Relaxed point defects in ZnO (P63mc)

Each is one defect in a periodic cell, named by the atoms that it adds and removes. Nearby atoms may have rearranged, and its site needn't be the most stable one. Unless it was free, the lattice is the bulk crystal's, which may come from another functional.

Li in place of one Zn atom (LiO70Zn69, charge -1), relaxed in r2SCAN:
140
Lattice="9.7061 5.6038 -5.2109 3.2353 11.2076 5.2109 11.3237 -2.8019 5.2109" pbc="T T T"
O 8.083 4.661 -3.221
O 11.328 4.659 -3.225
O 9.705 7.472 -3.231
Zn 6.469 3.737 -2.601
Zn 9.706 3.738 -2.609
Zn 8.117 6.554 -2.641
Zn 11.294 6.553 -2.646
O 1.616 0.936 -0.617
O 6.474 3.734 -0.619
O 9.71 3.73 -0.625
O 12.946 3.732 -0.623
O 16.183 3.743 -0.618
O 8.084 6.534 -0.634
O 11.327 6.532 -0.638
O 14.559 6.536 -0.623
O 9.702 9.345 -0.637
O 12.94 9.338 -0.625
O 11.323 12.142 -0.623
Zn 3.194 1.857 -0.002
Zn 6.47 1.865 0.005
Zn 9.713 1.862 0.007
Zn 12.942 1.865 0.01
Zn 4.852 4.668 0.007
Zn 8.095 4.674 -0.005
Zn 11.327 4.671 -0.004
Zn 14.565 4.668 0.006
Zn 17.842 4.662 0.003
Zn 6.477 7.474 -0.005
Zn 9.707 7.471 -0.028
Zn 12.935 7.466 -0.009
Zn 16.181 7.47 -0.001
Zn 8.091 10.275 -0.003
Zn 11.316 10.271 -0.009
Zn 14.558 10.273 -0.007
Zn 12.942 13.08 -0.002
O 4.86 -0.937 1.982
O 3.245 1.867 1.987
O 6.478 1.865 1.985
O 9.712 1.86 1.978
O 12.936 1.861 1.981
O 16.171 1.865 1.983
O 1.622 4.679 1.986
O 4.857 4.673 1.987
O 8.094 4.669 1.979
O 11.323 4.667 1.979
O 14.553 4.667 1.986
O 17.784 4.67 1.99
O 6.473 7.478 1.978
O 9.707 7.472 1.964
O 12.938 7.469 1.974
O 16.172 7.472 1.979
O 19.405 7.482 1.987
O 8.085 10.275 1.979
O 11.32 10.273 1.974
O 14.559 10.274 1.972
O 17.794 10.278 1.977
O 9.7 13.071 1.985
O 12.939 13.071 1.979
O 16.18 13.074 1.977
Zn 4.853 0.933 2.607
Zn 8.099 0.927 2.616
Zn 14.551 0.929 2.618
Zn 3.23 3.733 2.6
Zn 6.476 3.734 2.603
Zn 9.71 3.723 2.61
Zn 12.936 3.724 2.615
Zn 16.177 3.734 2.609
Zn 4.853 6.544 2.602
Zn 8.091 6.54 2.599
Zn 11.319 6.535 2.603
Zn 14.557 6.536 2.607
Zn 17.797 6.536 2.602
Zn 21.029 6.505 2.566
Zn 9.701 9.337 2.602
Zn 12.94 9.339 2.595
Zn 16.178 9.34 2.6
Zn 19.415 9.341 2.608
Zn 6.461 9.35 2.61
Zn 8.075 12.144 2.615
Zn 11.32 12.14 2.607
Zn 14.56 12.144 2.6
Zn 17.799 12.144 2.61
Zn 16.179 14.946 2.607
Zn 11.325 0.908 2.66
O 9.711 -1.865 4.594
O 8.085 0.938 4.591
O 11.325 0.931 4.594
O 14.567 0.938 4.593
O 6.471 3.737 4.583
O 9.704 3.732 4.587
O 12.945 3.733 4.592
O 16.178 3.737 4.591
O 4.855 6.537 4.583
O 8.09 6.538 4.58
O 11.322 6.535 4.582
O 14.558 6.54 4.585
O 17.791 6.543 4.586
O 3.236 9.334 4.59
O 6.465 9.339 4.587
O 9.703 9.34 4.582
O 12.938 9.337 4.57
O 16.179 9.342 4.574
O 19.412 9.345 4.588
O 8.088 12.146 4.592
O 11.326 12.139 4.585
O 14.563 12.141 4.574
O 17.8 12.145 4.586
O 21.039 12.143 4.593
Li 11.32 -0.931 5.218
Zn 9.738 1.836 5.211
Zn 12.913 1.836 5.208
Zn 8.093 4.667 5.209
Zn 11.324 4.66 5.212
Zn 14.557 4.669 5.215
Zn 6.47 7.476 5.208
Zn 9.707 7.472 5.213
Zn 12.94 7.475 5.218
Zn 16.176 7.48 5.218
Zn 4.84 10.316 5.21
Zn 8.079 10.278 5.212
Zn 11.326 10.27 5.218
Zn 14.557 10.272 5.207
Zn 17.792 10.275 5.221
Zn 21.031 10.28 5.216
Zn 19.423 13.082 5.214
Zn 22.665 13.121 5.214
O 11.323 4.679 7.193
O 14.559 4.678 7.194
O 9.709 7.475 7.192
O 12.942 7.481 7.188
O 16.173 7.481 7.188
O 11.331 10.271 7.188
O 14.557 10.274 7.165
O 17.785 10.272 7.192
Zn 12.94 3.737 7.817
Zn 11.332 6.547 7.829
Zn 14.558 6.55 7.826
Zn 9.718 9.344 7.828
Zn 12.963 9.352 7.871
Zn 16.153 9.353 7.871
